Relaxed structures: P-6m2 InSe(0001) on P42/nmc HfO2(101)

3 cells of InSe(0001) on 2 of HfO2(101), with [1-100] along [010]; the film is strained by +3.7% and +2.2% in the plane and −2.0% along its normal. The learned potential PET-MAD placed the film on the substrate, for up to three pairs of terminations. DFT then relaxed up to 6 Å on each side of the interface, with the rest of the substrate held and the rest of the film rigid, and the same atoms of each slab alone.

The strained slab of P-6m2 InSe(0001) alone (24 In and 24 Se atoms), relaxed in r2SCAN+rVV10:
48
Lattice="-7.1284 0 0 -3.5642 -6.265 0 0 0 43.2" pbc="T T F"
Se -4.961 -4.227 6.58
Se -1.398 -2.14 6.581
Se -4.962 -0.051 6.582
In -7.349 -4.228 7.784
In -3.785 -2.139 7.785
In -0.222 -0.051 7.783
In -7.353 -4.225 10.584
In -3.788 -2.136 10.583
In -0.225 -0.049 10.584
Se -4.965 -4.225 11.781
Se -1.4 -2.136 11.781
Se -4.965 -0.048 11.781
Se -7.351 -4.221 14.864
Se -3.787 -2.133 14.864
Se -0.223 -0.045 14.864
In -2.61 -4.221 16.066
In -6.175 -2.133 16.066
In -2.61 -0.045 16.066
In -2.61 -4.226 18.857
In -6.174 -2.138 18.857
In -2.61 -0.05 18.857
Se -7.352 -4.225 20.06
Se -3.788 -2.137 20.06
Se -0.223 -0.049 20.06
Se -4.964 -4.22 23.142
Se -1.4 -2.132 23.142
Se -4.964 -0.044 23.142
In -7.352 -4.22 24.343
In -3.788 -2.132 24.343
In -0.224 -0.043 24.343
In -7.352 -4.225 27.134
In -3.788 -2.137 27.134
In -0.223 -0.049 27.134
Se -4.965 -4.225 28.336
Se -1.4 -2.136 28.336
Se -4.965 -0.048 28.336
Se -7.351 -4.221 31.419
Se -3.787 -2.133 31.419
Se -0.223 -0.045 31.419
In -2.61 -4.221 32.621
In -6.175 -2.133 32.621
In -2.61 -0.045 32.621
In -2.607 -4.224 35.42
In -6.171 -2.136 35.42
In -2.607 -0.047 35.42
Se -7.348 -4.224 36.62
Se -3.784 -2.136 36.62
Se -0.219 -0.048 36.62
